Relaxed crystal structures

Ga2AsP (P-4m2), relaxed in r2SCAN+rVV10:
{"group": "P-4m2", "cell": {"a": 3.916, "c": 5.541}, "sites": [["Ga", "2g", 0, 0.5, 0.2585], ["As", "1a", 0, 0, 0], ["P", "1c", 0.5, 0.5, 0.5]]}
